Relaxed point defects in CuInSe2 (I-42d)

Each is one defect in a periodic cell, named by the atoms that it adds and removes. Nearby atoms may have rearranged, and its site needn't be the most stable one. Unless it was free, the lattice is the bulk crystal's, which may come from another functional.

One interstitial Pt atom (Cu12In12PtSe24, charge +2), loosely relaxed in r2SCAN:
49
Lattice="2.9021 -8.7064 -5.8347 2.9021 8.7064 -5.8347 8.7064 -2.9021 5.8347" pbc="T T T"
Cu 5.925 -2.935 -8.786
Se 4.411 1.664 -7.353
Se 7.31 -1.617 -7.335
Se 4.42 -4.047 -7.244
Cu 8.746 -2.932 -5.891
In 5.81 -0.011 -5.872
In 5.846 -5.795 -5.837
In 11.5 0.017 -5.809
Cu 2.994 2.873 -5.839
Se 4.179 -1.499 -4.456
Se 4.168 -7.223 -4.435
Se 7.444 -4.329 -4.415
Se 13.27 -4.318 -4.363
Se 9.935 -1.476 -4.375
Se 7.447 1.429 -4.43
Se 4.374 4.359 -4.417
Pt 1.894 3.537 -3.586
In 5.799 -8.668 -2.985
Cu 2.935 -5.753 -2.978
In 5.811 -2.916 -2.974
Cu 2.925 -0.065 -2.988
Cu 8.665 -5.786 -2.927
In 11.603 -2.88 -2.926
Cu 8.713 0.021 -2.938
In 5.918 2.847 -2.869
Cu 8.662 5.769 -2.909
Se 7.22 -7.065 -1.488
Se 4.363 -4.507 -1.507
Se 10.118 -4.503 -1.506
Se 1.419 -1.244 -1.521
Se 7.199 -1.239 -1.535
Se 10.199 1.245 -1.492
Se 4.293 1.289 -1.548
Se 10.058 -10.365 -1.41
Se 7.331 4.449 -1.407
In 8.581 -2.895 -0.093
In 2.968 -2.801 -0.132
Cu 5.654 -0.062 -0.114
Cu 5.785 -5.786 -0.027
Cu 11.508 -5.79 -0.029
In 8.795 2.795 0.104
Se 10.442 -1.607 1.306
Se 6.845 1.498 1.309
Se 10.288 -7.261 1.425
Se 7.039 -4.341 1.432
Se 4.52 -1.463 1.462
In 8.676 -5.782 2.874
In 8.198 0.08 2.944
Cu 8.709 -2.896 5.819

One interstitial Pt atom (Cu12In12PtSe24), loosely relaxed in r2SCAN:
49
Lattice="2.9021 -8.7064 -5.8347 2.9021 8.7064 -5.8347 8.7064 -2.9021 5.8347" pbc="T T T"
Cu 5.799 -0.044 -11.627
Cu 5.83 -2.936 -8.793
Cu 5.763 2.874 -8.753
Se 7.253 -1.632 -7.333
Se 4.272 1.641 -7.322
Se 4.43 -4.148 -7.222
Cu 8.722 -2.935 -5.912
In 5.787 0.033 -5.92
In 5.832 -5.865 -5.82
In 11.59 -0.005 -5.815
In 5.82 5.781 -5.834
Se 7.393 1.486 -4.464
Se 4.175 -7.28 -4.369
Se 13.206 -4.413 -4.389
Se 7.411 -4.337 -4.43
Se 9.968 -1.492 -4.433
Se 4.177 -1.423 -4.447
Se 4.156 4.323 -4.442
Se 9.828 -7.128 -4.253
Cu 8.694 0.024 -3.078
In 5.829 -8.75 -2.958
In 5.73 -2.939 -3.009
In 11.596 -2.922 -2.961
In 5.787 2.904 -2.957
Cu 8.516 -5.583 -2.73
Cu 3.134 -0.159 -2.72
Se 7.231 -1.312 -1.665
Se 10.169 1.352 -1.688
Se 7.221 -7.114 -1.452
Se 4.332 -4.537 -1.501
Se 7.277 4.477 -1.496
Se 10.118 -10.395 -1.392
Se 10.141 -4.459 -1.429
Se 1.464 -1.285 -1.441
Se 4.465 1.275 -1.396
Cu 5.807 -5.761 -0.028
Cu 11.596 -5.775 -0.028
In 8.717 -2.741 0.006
Cu 6.061 -0.057 0.025
Cu 11.371 0.054 -0.05
In 8.697 2.802 -0.007
Pt 8.73 0.032 0.673
Se 10.367 -7.264 1.404
Se 7.113 -4.296 1.38
Se 4.57 -1.465 1.412
Se 10.517 -1.547 1.569
In 8.779 -5.724 2.8
Cu 5.814 -2.924 2.893
In 8.708 -0.001 3.213

One interstitial Pt atom (Cu12In12PtSe24, charge +1, atomic moments summing to 0.9 μB), loosely relaxed in r2SCAN:
49
Lattice="2.9021 -8.7064 -5.8347 2.9021 8.7064 -5.8347 8.7064 -2.9021 5.8347" pbc="T T T"
Cu 5.919 -2.908 -8.813
Se 7.316 -1.615 -7.331
Se 4.418 1.645 -7.346
Se 4.417 -4.018 -7.228
In 5.824 -5.777 -5.866
Cu 8.75 -2.937 -5.89
In 5.816 -0.019 -5.868
In 11.506 0.02 -5.796
Cu 3.002 2.905 -5.847
Se 4.176 -1.493 -4.457
Se 4.181 -7.223 -4.434
Se 7.437 -4.333 -4.421
Se 13.265 -4.314 -4.377
Se 9.945 -1.482 -4.371
Se 7.448 1.433 -4.429
Se 4.381 4.363 -4.416
Pt 1.895 3.518 -3.554
In 5.797 -8.669 -2.973
Cu 2.934 -5.764 -2.974
In 5.805 -2.911 -2.993
Cu 2.923 -0.062 -2.986
Cu 8.656 -5.784 -2.935
In 11.612 -2.88 -2.919
Cu 8.714 0.02 -2.941
In 5.91 2.85 -2.874
Cu 8.641 5.746 -2.92
Se 7.228 -7.067 -1.483
Se 4.37 -4.504 -1.512
Se 10.102 -4.495 -1.521
Se 1.423 -1.242 -1.519
Se 7.19 -1.237 -1.542
Se 4.293 1.29 -1.543
Se 10.201 1.255 -1.498
Se 10.03 -10.383 -1.402
Se 7.335 4.428 -1.395
In 8.597 -2.873 -0.102
In 2.964 -2.812 -0.127
Cu 5.658 -0.057 -0.106
Cu 5.788 -5.782 -0.028
Cu 11.474 -5.766 -0.035
In 8.795 2.766 0.125
Se 10.438 -1.613 1.281
Se 6.853 1.475 1.334
Se 10.296 -7.258 1.428
Se 7.052 -4.333 1.423
Se 4.514 -1.464 1.46
In 8.681 -5.78 2.871
In 8.231 0.045 2.963
Cu 8.709 -2.884 5.815
